Relaxed crystal structures

SrSc12S19 (P63/mmc), relaxed in r2SCAN:
{"group": "P6_3/mmc", "cell": {"a": 7.563, "c": 29.084}, "sites": [["Sr", "2c", "1/3", "2/3", 0.25], ["Sc", "2a", 0, 0, 0], ["Sc", "2b", 0, 0, 0.25], ["Sc", "4f", "1/3", "2/3", 0.5282], ["Sc", "4f", "1/3", "2/3", 0.6929], ["Sc", "12k", 0.1683, 0.3366, 0.1099], ["S", "4e", 0, 0, 0.1557], ["S", "4f", "1/3", "2/3", 0.0562], ["S", "6h", 0.8166, 0.6332, 0.25], ["S", "12k", 0.155, 0.31, 0.5541], ["S", "12k", 0.4913, 0.9826, 0.1546]]}

Be19N12S (P63/mmc), relaxed in r2SCAN:
{"group": "P6_3/mmc", "cell": {"a": 5.206, "c": 19.706}, "sites": [["S", "2c", "1/3", "2/3", 0.25], ["N", "2a", 0, 0, 0], ["N", "2b", 0, 0, 0.25], ["N", "4f", "1/3", "2/3", 0.5291], ["N", "4f", "1/3", "2/3", 0.6858], ["N", "12k", 0.1671, 0.3342, 0.1092], ["Be", "4e", 0, 0, 0.1465], ["Be", "4f", "1/3", "2/3", 0.0583], ["Be", "6h", 0.8124, 0.6248, 0.25], ["Be", "12k", 0.1487, 0.2974, 0.5535], ["Be", "12k", 0.4938, 0.9876, 0.1443]]}

Be19SiO2N10 (P63/mmc), relaxed in r2SCAN:
{"group": "P6_3/mmc", "cell": {"a": 5.212, "c": 19.507}, "sites": [["Si", "2c", "1/3", "2/3", 0.25], ["N", "2a", 0, 0, 0], ["N", "2b", 0, 0, 0.25], ["O", "4f", "1/3", "2/3", 0.5258], ["N", "4f", "1/3", "2/3", 0.6815], ["N", "12k", 0.1674, 0.3348, 0.1074], ["Be", "4e", 0, 0, 0.1514], ["Be", "4f", "1/3", "2/3", 0.0639], ["Be", "6h", 0.807, 0.614, 0.25], ["Be", "12k", 0.1443, 0.2886, 0.5575], ["Be", "12k", 0.484, 0.968, 0.1543]]}

Mg19SiO2N10 (P63/mmc), relaxed in r2SCAN:
{"group": "P6_3/mmc", "cell": {"a": 6.29, "c": 23.864}, "sites": [["Si", "2c", "1/3", "2/3", 0.25], ["N", "2a", 0, 0, 0], ["N", "2b", 0, 0, 0.25], ["O", "4f", "1/3", "2/3", 0.5268], ["N", "4f", "1/3", "2/3", 0.6862], ["N", "12k", 0.1678, 0.3356, 0.106], ["Mg", "4e", 0, 0, 0.1526], ["Mg", "4f", "1/3", "2/3", 0.0602], ["Mg", "6h", 0.8141, 0.6282, 0.25], ["Mg", "12k", 0.1496, 0.2992, 0.5559], ["Mg", "12k", 0.4869, 0.9738, 0.1537]]}

Be19SiN10S2 (P63/mmc), relaxed in r2SCAN:
{"group": "P6_3/mmc", "cell": {"a": 5.379, "c": 20.117}, "sites": [["Si", "2c", "1/3", "2/3", 0.25], ["N", "2a", 0, 0, 0], ["N", "2b", 0, 0, 0.25], ["S", "4f", "1/3", "2/3", 0.5255], ["N", "4f", "1/3", "2/3", 0.6843], ["N", "12k", 0.1649, 0.3298, 0.1138], ["Be", "4e", 0, 0, 0.1591], ["Be", "4f", "1/3", "2/3", 0.0783], ["Be", "6h", 0.8054, 0.6108, 0.25], ["Be", "12k", 0.1296, 0.2592, 0.5626], ["Be", "12k", 0.4884, 0.9768, 0.1571]]}

Mg19SiN10S2 (P63/mmc), relaxed in r2SCAN:
{"group": "P6_3/mmc", "cell": {"a": 6.457, "c": 24.571}, "sites": [["Si", "2c", "1/3", "2/3", 0.25], ["N", "2a", 0, 0, 0], ["N", "2b", 0, 0, 0.25], ["S", "4f", "1/3", "2/3", 0.525], ["N", "4f", "1/3", "2/3", 0.6884], ["N", "12k", 0.1653, 0.3306, 0.1115], ["Mg", "4e", 0, 0, 0.1582], ["Mg", "4f", "1/3", "2/3", 0.0728], ["Mg", "6h", 0.8135, 0.627, 0.25], ["Mg", "12k", 0.1361, 0.2722, 0.5606], ["Mg", "12k", 0.4899, 0.9798, 0.1565]]}

Mg19P2N10Te (P63/mmc), relaxed in r2SCAN:
{"group": "P6_3/mmc", "cell": {"a": 6.573, "c": 24.381}, "sites": [["Te", "2c", "1/3", "2/3", 0.25], ["N", "2a", 0, 0, 0], ["N", "2b", 0, 0, 0.25], ["P", "4f", "1/3", "2/3", 0.5367], ["N", "4f", "1/3", "2/3", 0.6899], ["N", "12k", 0.1642, 0.3284, 0.1115], ["Mg", "4e", 0, 0, 0.1567], ["Mg", "4f", "1/3", "2/3", 0.0661], ["Mg", "6h", 0.813, 0.626, 0.25], ["Mg", "12k", 0.1322, 0.2644, 0.5582], ["Mg", "12k", 0.5044, 1.0088, 0.1438]]}

Mg19SiN10Te2 (P63/mmc), relaxed in r2SCAN:
{"group": "P6_3/mmc", "cell": {"a": 6.595, "c": 25.119}, "sites": [["Si", "2c", "1/3", "2/3", 0.25], ["N", "2a", 0, 0, 0], ["N", "2b", 0, 0, 0.25], ["Te", "4f", "1/3", "2/3", 0.522], ["N", "4f", "1/3", "2/3", 0.69], ["N", "12k", 0.1637, 0.3274, 0.1157], ["Mg", "4e", 0, 0, 0.1616], ["Mg", "4f", "1/3", "2/3", 0.0817], ["Mg", "6h", 0.8133, 0.6266, 0.25], ["Mg", "12k", 0.1294, 0.2588, 0.5644], ["Mg", "12k", 0.4923, 0.9846, 0.1588]]}

Mg19SbCN9S2 (P63/mmc), relaxed in r2SCAN:
{"group": "P6_3/mmc", "cell": {"a": 6.521, "c": 24.686}, "sites": [["Sb", "2c", "1/3", "2/3", 0.25], ["N", "2a", 0, 0, 0], ["C", "2b", 0, 0, 0.25], ["S", "4f", "1/3", "2/3", 0.527], ["N", "4f", "1/3", "2/3", 0.6877], ["N", "12k", 0.1662, 0.3324, 0.1098], ["Mg", "4e", 0, 0, 0.1586], ["Mg", "4f", "1/3", "2/3", 0.0713], ["Mg", "6h", 0.8111, 0.6222, 0.25], ["Mg", "12k", 0.1347, 0.2694, 0.5599], ["Mg", "12k", 0.494, 0.988, 0.153]]}

Mg19C2N8TeS2 (P63/mmc), relaxed in r2SCAN:
{"group": "P6_3/mmc", "cell": {"a": 6.522, "c": 25.006}, "sites": [["Te", "2c", "1/3", "2/3", 0.25], ["N", "2a", 0, 0, 0], ["N", "2b", 0, 0, 0.25], ["S", "4f", "1/3", "2/3", 0.5247], ["C", "4f", "1/3", "2/3", 0.6875], ["N", "12k", 0.1658, 0.3316, 0.1093], ["Mg", "4e", 0, 0, 0.157], ["Mg", "4f", "1/3", "2/3", 0.0714], ["Mg", "6h", 0.8137, 0.6274, 0.25], ["Mg", "12k", 0.1355, 0.271, 0.5594], ["Mg", "12k", 0.4981, 0.9962, 0.1492]]}

Mg19C3N7S2I (P63/mmc), relaxed in r2SCAN:
{"group": "P6_3/mmc", "cell": {"a": 6.575, "c": 25.046}, "sites": [["I", "2c", "1/3", "2/3", 0.25], ["N", "2a", 0, 0, 0], ["C", "2b", 0, 0, 0.25], ["S", "4f", "1/3", "2/3", 0.5264], ["C", "4f", "1/3", "2/3", 0.6871], ["N", "12k", 0.1669, 0.3338, 0.1081], ["Mg", "4e", 0, 0, 0.1585], ["Mg", "4f", "1/3", "2/3", 0.0702], ["Mg", "6h", 0.8115, 0.623, 0.25], ["Mg", "12k", 0.1343, 0.2686, 0.5591], ["Mg", "12k", 0.5012, 0.0024, 0.1465]]}

Mg19C3N7S2I (P63/mmc), relaxed in r2SCAN:
{"group": "P6_3/mmc", "cell": {"a": 6.559, "c": 25.314}, "sites": [["I", "2c", "1/3", "2/3", 0.25], ["C", "2a", 0, 0, 0], ["N", "2b", 0, 0, 0.25], ["S", "4f", "1/3", "2/3", 0.5275], ["C", "4f", "1/3", "2/3", 0.6885], ["N", "12k", 0.1668, 0.3336, 0.1112], ["Mg", "4e", 0, 0, 0.1551], ["Mg", "4f", "1/3", "2/3", 0.0703], ["Mg", "6h", 0.8141, 0.6282, 0.25], ["Mg", "12k", 0.1343, 0.2686, 0.5584], ["Mg", "12k", 0.5021, 0.0042, 0.1459]]}

Mg19SbC2ON7S2 (P63/mmc), relaxed in r2SCAN:
{"group": "P6_3/mmc", "cell": {"a": 6.519, "c": 24.922}, "sites": [["Sb", "2c", "1/3", "2/3", 0.25], ["O", "2a", 0, 0, 0], ["N", "2b", 0, 0, 0.25], ["S", "4f", "1/3", "2/3", 0.523], ["C", "4f", "1/3", "2/3", 0.6862], ["N", "12k", 0.1655, 0.331, 0.1086], ["Mg", "4e", 0, 0, 0.1594], ["Mg", "4f", "1/3", "2/3", 0.0724], ["Mg", "6h", 0.8134, 0.6268, 0.25], ["Mg", "12k", 0.1399, 0.2798, 0.5632], ["Mg", "12k", 0.4937, 0.9874, 0.153]]}

Be19SiO2N10 (P63/mmc), relaxed in SCAN:
{"group": "P6_3/mmc", "cell": {"a": 5.206, "c": 19.481}, "sites": [["Si", "2c", "1/3", "2/3", 0.25], ["N", "2a", 0, 0, 0], ["N", "2b", 0, 0, 0.25], ["O", "4f", "1/3", "2/3", 0.5258], ["N", "4f", "1/3", "2/3", 0.6814], ["N", "12k", 0.1674, 0.3348, 0.1075], ["Be", "4e", 0, 0, 0.1514], ["Be", "4f", "1/3", "2/3", 0.0639], ["Be", "6h", 0.807, 0.614, 0.25], ["Be", "12k", 0.1443, 0.2886, 0.5576], ["Be", "12k", 0.484, 0.968, 0.1543]]}
